Relaxed structures from a DFT study of Re on In's site in In2O3 (Ia-3)

They can include metastable forms and reference structures, such as a clean host or a free molecule. Learned potentials proposed many of the starting structures, and made any amorphous part.

A periodic cell (In63O96Re, charge +1, net moment 3 μB), relaxed in DD-r2SCAN (23.2% exact exchange):
160
Lattice="-10.079 0 10.079 -10.079 0 -10.079 0 -10.079 -10.079" pbc="T T T"
O -8.922 -8.974 -16.67
O -11.718 -8.831 -16.309
In -10.072 -7.569 -15.458
In -7.56 -9.744 -15.112
O -13.549 -8.89 -14.018
O -11.185 -6.592 -13.96
O -8.979 -8.528 -13.928
O -6.23 -8.972 -13.558
In -12.596 -7.561 -12.6
In -7.56 -7.559 -12.598
In -10.415 -5.033 -12.598
O -11.265 -8.969 -11.636
O -8.891 -6.146 -11.638
O -14.01 -8.522 -11.273
O -6.141 -6.591 -11.268
O -11.186 -3.479 -11.268
O -8.514 -8.888 -11.177
O -3.935 -8.526 -11.237
O -11.636 -6.226 -11.201
In -10.076 -7.559 -10.419
In -12.597 -9.739 -10.078
In -2.531 -9.739 -10.086
In -7.56 -5.374 -10.085
In -12.6 -4.699 -10.082
In -15.118 -7.562 -9.738
In -5.048 -7.549 -9.738
In -10.074 -2.52 -9.743
O -16.677 -8.893 -8.969
O -6.56 -8.892 -8.967
O -13.562 -6.229 -8.975
O -8.52 -3.85 -8.972
O -11.633 -1.158 -8.974
O -11.183 -8.521 -8.889
O -8.958 -6.595 -8.892
O -3.402 -6.287 -8.887
O -14.01 -3.482 -8.893
O -1.192 -8.441 -8.83
O -13.93 -8.976 -8.52
O -16.314 -6.149 -8.521
O -6.199 -6.144 -8.526
O -11.266 -3.917 -8.523
O -8.89 -1.101 -8.527
O -3.792 -8.888 -8.441
In -17.641 -7.563 -7.56
In -12.6 -7.559 -7.559
In -7.558 -7.556 -7.557
Re -2.521 -7.559 -7.559
In -14.779 -5.04 -7.561
In -9.739 -5.036 -7.558
In -12.601 -2.518 -7.562
In -7.56 -2.52 -7.559
In -10.42 -0.007 -7.569
In -5.38 -10.072 -7.543
In -4.7 -5.032 -7.549
O -1.249 -6.231 -6.677
O -8.885 -8.97 -6.596
O -11.269 -6.143 -6.597
O -16.313 -3.936 -6.598
O -6.23 -3.939 -6.59
O -13.93 -1.1 -6.609
O -3.849 -6.677 -6.287
O -16.242 -8.523 -6.225
O -6.14 -8.509 -6.228
O -14.016 -6.597 -6.228
O -18.639 -6.226 -6.15
O -8.981 -3.474 -6.23
O -11.191 -1.52 -6.226
O -11.638 -8.89 -6.142
O -8.522 -6.225 -6.148
O -3.487 -3.881 -6.144
O -13.561 -3.845 -6.148
O -6.6 -1.189 -6.146
In -10.081 -7.557 -5.379
In -15.123 -2.523 -5.382
In -5.047 -2.52 -5.374
In -7.563 -9.737 -5.035
In -12.602 -5.38 -5.04
In -2.511 -5.38 -5.031
In -17.646 -4.698 -5.042
In -7.567 -4.698 -5.034
In -12.615 -0.34 -5.046
In -15.123 -7.559 -4.698
In -5.033 -7.574 -4.699
In -10.083 -2.513 -4.698
O -13.564 -8.893 -3.916
O -16.685 -6.23 -3.94
O -6.589 -6.235 -3.944
O -11.639 -3.845 -3.935
O -1.552 -3.85 -3.938
O -16.226 -3.484 -3.852
O -14.016 -1.556 -3.854
O -8.525 -1.19 -3.93
O -8.976 -8.52 -3.845
O -11.189 -6.597 -3.844
O -6.149 -3.485 -3.849
O -3.934 -1.56 -3.849
O -6.225 -8.976 -3.483
O -3.854 -6.151 -3.519
O -13.934 -6.149 -3.481
O -18.969 -3.931 -3.484
O -8.893 -3.932 -3.483
O -11.275 -1.095 -3.49
In -9.739 -10.076 -2.512
In -12.603 -7.558 -2.517
In -7.56 -7.559 -2.519
In -15.461 -5.035 -2.526
In -10.422 -5.035 -2.522
In -5.382 -5.042 -2.526
In -17.636 -2.517 -2.522
In -12.6 -2.52 -2.519
In -7.563 -2.523 -2.516
In -2.521 -2.52 -2.519
In -14.777 -0.004 -2.516
In -9.738 -0.004 -2.512
In -4.705 -0.006 -2.519
O -8.895 -6.143 -1.555
O -3.849 -3.941 -1.565
O -16.306 -1.107 -1.555
O -6.23 -1.109 -1.554
O -11.266 -8.968 -1.519
O -13.924 -3.945 -1.548
O -6.144 -6.599 -1.194
O -11.183 -3.483 -1.184
O -19.05 -1.555 -1.189
O -8.973 -1.556 -1.186
O -8.531 -8.884 -1.094
O -11.65 -6.228 -1.099
O -6.596 -3.853 -1.107
O -16.674 -3.849 -1.109
O -13.56 -1.194 -1.103
O -3.489 -1.19 -1.1
In -10.087 -7.544 -0.339
In -15.116 -2.527 -0.341
In -5.045 -2.527 -0.341
In -7.557 -5.382 -0.003
In -12.584 -4.7 0.008
In -17.632 -0.342 -0.004
In -7.553 -0.341 0.003
In -10.076 -2.516 0.343
O -8.524 -3.855 1.104
O -11.638 -1.195 1.11
O -8.98 -6.61 1.19
O -14.008 -3.52 1.187
O -16.218 -1.566 1.192
O -6.135 -1.549 1.196
O -11.269 -3.94 1.571
O -8.886 -1.104 1.56
In -9.74 -5.047 2.505
In -12.598 -2.522 2.524
In -7.56 -2.52 2.52
In -15.46 -0.003 2.52
In -10.42 0.001 2.523
O -13.933 -1.122 3.485
O -8.985 -3.491 3.845
O -11.189 -1.558 3.854
O -6.596 -1.185 3.937
In -12.599 -0.34 5.044
In -10.075 -2.512 5.382
O -8.524 -1.187 6.147
O -11.271 -1.099 6.606

A periodic cell (In63O96Re, charge +3, net moment 1 μB), relaxed in r2SCAN:
160
Lattice="-10.1569 0 10.1569 -10.1569 0 -10.1569 0 -10.1569 -10.1569" pbc="T T T"
In -10.48 -10.136 -17.799
O -8.958 -9.042 -16.798
O -11.724 -8.959 -16.369
In -10.157 -7.618 -15.576
In -7.614 -9.813 -15.232
O -13.689 -9.03 -14.104
O -9.04 -8.583 -14.039
O -11.275 -6.652 -14.039
O -6.279 -9.02 -13.664
In -12.687 -7.618 -12.696
In -7.628 -7.618 -12.696
In -10.491 -5.078 -12.701
In -14.923 -10.096 -12.646
O -11.361 -9.051 -11.736
O -8.954 -6.185 -11.736
O -3.968 -8.594 -11.353
O -8.596 -8.954 -11.271
O -14.113 -8.573 -11.341
O -6.202 -6.663 -11.341
O -11.719 -6.282 -11.272
O -11.26 -3.515 -11.349
In -10.158 -7.618 -10.503
In -12.693 -9.808 -10.16
In -2.528 -9.804 -10.18
In -7.623 -5.427 -10.16
In -12.679 -4.747 -10.158
In -15.245 -7.619 -9.812
In -5.07 -7.616 -9.812
In -10.14 -2.544 -9.82
O -8.58 -3.881 -9.058
O -11.708 -1.178 -9.068
O -16.799 -8.958 -9.041
O -6.634 -8.97 -9.042
O -11.27 -8.584 -8.957
O -1.112 -8.58 -8.965
O -9.046 -6.651 -8.957
O -13.682 -6.266 -9.041
O -3.517 -6.277 -9.04
O -14.125 -3.507 -8.873
O -3.843 -9.055 -8.583
O -14.034 -9.025 -8.579
O -16.472 -6.181 -8.583
O -6.282 -6.211 -8.579
O -11.373 -3.952 -8.563
O -8.957 -1.121 -8.591
In -5.371 -10.134 -7.671
In -14.944 -5.101 -7.671
In -12.676 -2.474 -7.693
In -17.79 -7.637 -7.629
In -12.69 -7.6 -7.625
In -7.625 -7.636 -7.625
In -2.525 -7.599 -7.629
In -9.805 -5.079 -7.619
In -4.744 -5.079 -7.615
In -7.607 -2.537 -7.62
O -8.939 -9.078 -6.633
O -11.376 -6.157 -6.633
O -1.2 -6.193 -6.641
O -6.279 -3.958 -6.645
O -16.355 -3.862 -6.614
O -14.117 -1.216 -6.614
O -6.193 -8.724 -6.268
O -16.337 -8.56 -6.28
O -3.978 -6.675 -6.28
O -14.122 -6.511 -6.268
O -9.044 -3.511 -6.287
O -11.319 -1.581 -6.295
O -11.729 -8.939 -6.197
O -18.747 -6.277 -6.211
O -8.586 -6.297 -6.197
O -3.512 -3.892 -6.197
O -6.646 -1.187 -6.197
O -13.915 -3.687 -5.884
In -10.158 -7.618 -5.425
Re -15.236 -2.539 -5.365
In -5.079 -2.539 -5.413
In -2.544 -5.423 -5.075
In -17.809 -4.763 -5.102
In -7.617 -4.736 -5.08
In -12.663 -0.315 -5.102
In -7.64 -9.764 -5.02
In -12.675 -5.472 -5.02
In -10.155 -2.547 -4.754
In -15.236 -7.611 -4.739
In -5.079 -7.625 -4.739
O -13.672 -8.954 -3.975
O -6.643 -6.282 -3.975
O -11.761 -3.878 -4
O -1.544 -3.884 -3.96
O -16.232 -3.425 -4.035
O -14.24 -1.654 -4.034
O -8.614 -1.195 -3.96
O -9.054 -8.575 -3.866
O -11.261 -6.661 -3.866
O -16.783 -6.206 -3.947
O -6.201 -3.507 -3.868
O -3.958 -1.571 -3.867
O -6.282 -9.018 -3.495
O -14.034 -6.217 -3.495
O -3.879 -6.216 -3.507
O -8.977 -3.96 -3.515
O -19.065 -3.947 -3.53
O -11.407 -1.132 -3.53
In -9.821 -10.148 -2.537
In -12.691 -7.641 -2.53
In -7.624 -7.595 -2.53
In -15.549 -5.14 -2.489
In -10.495 -5.088 -2.537
In -5.413 -5.075 -2.537
In -12.661 -2.558 -2.52
In -17.811 -2.52 -2.52
In -7.626 -2.54 -2.531
In -2.532 -2.539 -2.531
In -9.824 0 -2.544
In -4.745 -0.003 -2.537
O -11.353 -9.043 -1.572
O -8.962 -6.193 -1.572
O -14.037 -3.95 -1.6
O -16.435 -1.129 -1.601
O -3.876 -3.966 -1.529
O -6.282 -1.112 -1.529
O -6.19 -6.642 -1.196
O -16.801 -3.894 -1.203
O -11.269 -3.522 -1.206
O -19.203 -1.556 -1.206
O -9.055 -1.564 -1.192
O -13.671 -1.184 -1.202
O -8.582 -8.958 -1.12
O -11.732 -6.277 -1.12
O -6.642 -3.87 -1.096
O -3.515 -1.209 -1.095
In -15.236 -2.539 -0.36
In -10.158 -7.618 -0.348
In -5.079 -2.539 -0.33
In -7.63 -5.432 -0.023
In -12.695 -4.745 0.004
In -17.777 -0.334 0.004
In -7.636 -0.332 -0.001
In -10.175 -2.535 0.337
O -8.608 -3.901 1.09
O -11.736 -1.198 1.099
O -9.046 -6.656 1.192
O -14.123 -3.512 1.174
O -16.349 -1.566 1.174
O -6.191 -1.572 1.285
O -11.358 -3.957 1.566
O -8.942 -1.126 1.593
In -9.835 -5.099 2.515
In -7.639 -2.605 2.464
In -12.708 -2.542 2.537
In -15.571 0 2.542
In -10.511 0 2.538
O -14.036 -1.121 3.512
O -8.996 -3.498 3.862
O -11.271 -1.568 3.87
O -6.399 -1.391 4.274
In -12.698 -0.342 5.077
In -10.16 -2.532 5.403
O -8.555 -1.2 6.157
O -11.338 -1.119 6.642

A periodic cell (In63O96Re, charge +2, net moment 2 μB), relaxed in r2SCAN:
160
Lattice="-10.1569 0 10.1569 -10.1569 0 -10.1569 0 -10.1569 -10.1569" pbc="T T T"
In -10.492 -10.144 -17.754
O -8.963 -9.033 -16.808
O -11.732 -8.951 -16.378
In -10.146 -7.604 -15.568
In -7.618 -9.815 -15.235
O -13.668 -8.95 -14.119
O -9.04 -8.591 -14.038
O -11.276 -6.645 -14.037
O -6.273 -9.033 -13.661
In -14.894 -10.155 -12.695
In -4.745 -10.144 -12.716
In -12.695 -7.614 -12.689
In -7.627 -7.612 -12.704
In -10.493 -5.081 -12.698
O -11.347 -9.039 -11.726
O -8.956 -6.196 -11.721
O -14.117 -8.587 -11.355
O -6.175 -6.66 -11.376
O -11.281 -3.49 -11.355
O -8.569 -8.958 -11.262
O -3.871 -8.635 -11.279
O -11.724 -6.259 -11.27
In -10.156 -7.62 -10.495
In -12.697 -9.817 -10.156
Re -2.54 -9.833 -10.156
In -7.616 -5.425 -10.161
In -12.697 -4.722 -10.156
In -15.238 -7.62 -9.817
In -5.085 -7.59 -9.84
In -10.125 -2.565 -9.833
O -16.825 -8.958 -9.051
O -11.814 -1.076 -9.144
O -6.56 -8.966 -9.039
O -11.277 -8.587 -8.958
O -1.209 -8.635 -9.033
O -9.031 -6.654 -8.955
O -13.669 -6.259 -9.042
O -3.511 -6.323 -9.041
O -8.581 -3.89 -9.038
O -14.113 -3.49 -8.958
O -3.717 -9.202 -8.764
O -14.047 -9.039 -8.587
O -16.438 -6.196 -8.591
O -6.269 -6.198 -8.595
O -11.348 -3.892 -8.589
O -9.017 -1.128 -8.602
In -10.5 -10.155 -7.618
In -17.766 -7.612 -7.609
In -12.699 -7.614 -7.624
In -7.605 -7.615 -7.612
In -2.514 -7.586 -7.606
In -14.9 -5.081 -7.615
In -9.811 -5.074 -7.616
In -4.742 -5.076 -7.608
In -12.717 -2.544 -7.6
In -7.621 -2.54 -7.612
O -11.356 -6.179 -6.654
O -16.436 -3.961 -6.651
O -14.038 -1.086 -6.67
O -8.944 -9.039 -6.646
O -1.191 -6.189 -6.645
O -6.28 -3.963 -6.643
O -16.353 -8.591 -6.275
O -6.16 -8.601 -6.296
O -3.96 -6.666 -6.288
O -14.117 -6.645 -6.275
O -9.048 -3.502 -6.279
O -11.287 -1.56 -6.317
O -11.725 -8.95 -6.193
O -18.742 -6.273 -6.192
O -8.585 -6.278 -6.192
O -13.676 -3.873 -6.191
O -3.512 -3.884 -6.185
O -6.652 -1.197 -6.195
In -10.156 -7.616 -5.428
In -15.244 -2.538 -5.418
In -5.078 -2.536 -5.413
In -7.618 -9.817 -5.078
In -12.696 -5.418 -5.085
In -2.54 -5.418 -5.07
In -17.775 -4.733 -5.078
In -7.618 -4.732 -5.078
In -12.702 -0.33 -5.075
In -15.248 -7.604 -4.745
In -5.08 -7.616 -4.727
In -10.159 -2.536 -4.743
O -16.809 -6.273 -3.964
O -6.652 -6.278 -3.964
O -11.724 -3.884 -3.971
O -1.561 -3.873 -3.964
O -8.584 -1.197 -3.96
O -13.662 -8.951 -3.934
O -9.076 -8.601 -3.86
O -11.277 -6.666 -3.868
O -16.349 -3.508 -3.882
O -6.188 -3.502 -3.877
O -14.118 -1.563 -3.893
O -3.949 -1.56 -3.838
O -6.293 -9.039 -3.51
O -14.046 -6.189 -3.511
O -3.881 -6.179 -3.502
O -19.115 -3.961 -3.504
O -8.957 -3.963 -3.513
O -11.352 -1.117 -3.529
In -12.722 -7.586 -2.55
In -2.52 -2.544 -2.556
In -7.632 -7.615 -2.544
In -15.582 -5.067 -2.545
In -10.495 -5.076 -2.548
In -5.425 -5.074 -2.539
In -17.761 -2.545 -2.543
In -12.697 -2.542 -2.544
In -7.616 -2.54 -2.544
In -9.812 -0.002 -2.537
O -8.968 -6.198 -1.56
O -14.031 -3.972 -1.566
O -3.889 -3.892 -1.566
O -16.438 -1.107 -1.566
O -6.22 -1.128 -1.553
O -11.519 -9.202 -1.391
O -6.206 -6.654 -1.201
O -11.271 -3.529 -1.201
O -19.187 -1.578 -1.199
O -9.023 -1.571 -1.198
O -8.677 -8.966 -1.116
O -11.726 -6.323 -1.114
O -16.801 -3.885 -1.113
O -6.655 -3.89 -1.117
O -13.666 -1.203 -1.12
O -3.423 -1.076 -1.011
In -10.151 -7.59 -0.316
In -5.112 -2.565 -0.323
In -15.235 -2.54 -0.338
In -7.621 -5.426 0.005
In -12.697 -4.742 0.001
In -17.782 -0.341 0
In -7.612 -0.341 0.001
In -10.159 -2.54 0.339
O -8.593 -3.885 1.114
O -11.728 -1.203 1.121
O -9.062 -6.66 1.221
O -14.123 -3.529 1.202
O -16.371 -1.571 1.199
O -6.206 -1.578 1.2
O -11.363 -3.972 1.567
O -8.955 -1.107 1.567
In -9.812 -5.067 2.547
In -12.696 -2.542 2.545
In -7.633 -2.545 2.544
In -15.582 -0.002 2.538
In -5.441 -0.034 2.54
O -14.042 -1.117 3.53
O -9.044 -3.508 3.883
O -11.276 -1.563 3.894
O -6.654 -1.205 3.965
In -12.692 -0.33 5.077
In -10.149 -2.538 5.42
O -8.583 -1.205 6.193
O -11.355 -1.086 6.672
In -9.796 -0.034 7.619

A periodic cell (In63O96Re, charge +1, net moment 3 μB), relaxed in r2SCAN:
160
Lattice="-10.1569 0 10.1569 -10.1569 0 -10.1569 0 -10.1569 -10.1569" pbc="T T T"
O -8.991 -9.043 -16.8
O -11.814 -8.898 -16.442
In -10.151 -7.629 -15.579
In -7.618 -9.819 -15.228
O -13.652 -8.961 -14.125
O -11.272 -6.644 -14.068
O -9.046 -8.593 -14.037
O -6.276 -9.04 -13.662
In -12.693 -7.619 -12.698
In -7.619 -7.618 -12.696
In -10.496 -5.072 -12.695
O -11.351 -9.037 -11.728
O -8.961 -6.196 -11.729
O -14.117 -8.586 -11.359
O -6.191 -6.643 -11.355
O -11.275 -3.505 -11.353
O -8.578 -8.958 -11.265
O -3.965 -8.591 -11.323
O -11.727 -6.273 -11.289
In -10.154 -7.618 -10.5
In -12.695 -9.813 -10.156
In -2.552 -9.813 -10.163
In -7.619 -5.416 -10.163
In -12.697 -4.735 -10.16
In -15.236 -7.62 -9.813
In -5.086 -7.606 -9.813
In -10.151 -2.54 -9.818
O -16.808 -8.964 -9.037
O -6.611 -8.962 -9.034
O -11.271 -8.586 -8.959
O -9.025 -6.648 -8.962
O -13.666 -6.276 -9.043
O -8.585 -3.882 -9.039
O -14.117 -3.507 -8.963
O -11.724 -1.167 -9.043
O -1.209 -8.501 -8.897
O -3.423 -6.337 -8.949
O -14.039 -9.044 -8.585
O -16.439 -6.198 -8.585
O -6.246 -6.193 -8.591
O -11.352 -3.946 -8.587
O -8.96 -1.112 -8.592
O -3.821 -8.95 -8.5
In -5.421 -10.148 -7.601
In -17.778 -7.622 -7.618
In -12.697 -7.618 -7.617
In -7.616 -7.614 -7.616
Re -2.54 -7.618 -7.617
In -14.893 -5.079 -7.62
In -9.814 -5.075 -7.617
In -4.735 -5.072 -7.606
In -12.698 -2.537 -7.621
In -7.619 -2.539 -7.617
In -10.502 -0.007 -7.629
O -1.259 -6.286 -6.734
O -16.438 -3.965 -6.65
O -14.04 -1.11 -6.662
O -8.955 -9.037 -6.649
O -11.355 -6.192 -6.649
O -6.277 -3.967 -6.642
O -16.369 -8.588 -6.272
O -6.189 -8.573 -6.274
O -3.872 -6.734 -6.337
O -14.123 -6.65 -6.275
O -9.049 -3.499 -6.277
O -11.279 -1.531 -6.273
O -11.728 -8.96 -6.191
O -18.783 -6.273 -6.2
O -8.586 -6.272 -6.197
O -13.665 -3.876 -6.197
O -3.513 -3.912 -6.192
O -6.652 -1.197 -6.195
In -10.158 -7.615 -5.421
In -15.24 -2.542 -5.424
In -5.086 -2.539 -5.416
In -7.622 -9.811 -5.074
In -12.699 -5.422 -5.079
In -2.528 -5.422 -5.071
In -17.783 -4.734 -5.081
In -7.626 -4.733 -5.073
In -12.713 -0.342 -5.087
In -15.24 -7.618 -4.734
In -5.071 -7.633 -4.736
In -10.161 -2.532 -4.733
O -16.816 -6.277 -3.969
O -6.641 -6.282 -3.974
O -11.73 -3.876 -3.964
O -1.565 -3.88 -3.966
O -8.59 -1.198 -3.958
O -13.667 -8.963 -3.945
O -9.044 -8.585 -3.876
O -11.277 -6.65 -3.875
O -16.354 -3.51 -3.884
O -6.199 -3.51 -3.88
O -14.123 -1.57 -3.886
O -3.962 -1.573 -3.881
O -6.271 -9.043 -3.508
O -14.043 -6.198 -3.507
O -3.885 -6.2 -3.547
O -19.116 -3.959 -3.51
O -8.964 -3.961 -3.509
O -11.361 -1.105 -3.517
In -9.813 -10.154 -2.531
In -12.701 -7.616 -2.536
In -7.619 -7.618 -2.539
In -15.581 -5.074 -2.546
In -10.504 -5.074 -2.542
In -5.424 -5.082 -2.546
In -17.772 -2.536 -2.542
In -12.697 -2.539 -2.539
In -7.622 -2.542 -2.535
In -2.54 -2.539 -2.539
In -14.89 -0.004 -2.535
In -9.813 -0.005 -2.531
In -4.741 -0.007 -2.539
O -8.966 -6.192 -1.569
O -14.033 -3.974 -1.561
O -3.88 -3.97 -1.579
O -16.43 -1.117 -1.568
O -6.278 -1.119 -1.568
O -11.352 -9.035 -1.531
O -6.193 -6.651 -1.202
O -11.271 -3.509 -1.192
O -19.195 -1.568 -1.198
O -9.04 -1.569 -1.193
O -8.596 -8.954 -1.104
O -11.742 -6.275 -1.109
O -16.804 -3.88 -1.119
O -6.648 -3.885 -1.117
O -13.664 -1.202 -1.113
O -3.515 -1.198 -1.111
In -10.167 -7.602 -0.341
In -15.233 -2.547 -0.344
In -5.084 -2.547 -0.344
In -7.615 -5.425 -0.004
In -12.681 -4.737 0.009
In -17.768 -0.345 -0.004
In -7.611 -0.345 0.004
In -10.154 -2.536 0.347
O -8.589 -3.887 1.114
O -11.729 -1.203 1.12
O -9.048 -6.663 1.197
O -14.115 -3.547 1.196
O -16.345 -1.579 1.199
O -6.184 -1.561 1.204
O -11.354 -3.969 1.585
O -8.956 -1.113 1.573
In -9.816 -5.087 2.524
In -12.696 -2.541 2.544
In -7.619 -2.539 2.54
In -15.58 -0.003 2.54
In -10.501 0.001 2.542
O -14.042 -1.132 3.51
O -9.053 -3.517 3.876
O -11.277 -1.571 3.886
O -6.648 -1.192 3.966
In -12.697 -0.343 5.083
In -10.153 -2.532 5.424
O -8.589 -1.194 6.197
O -11.357 -1.109 6.658
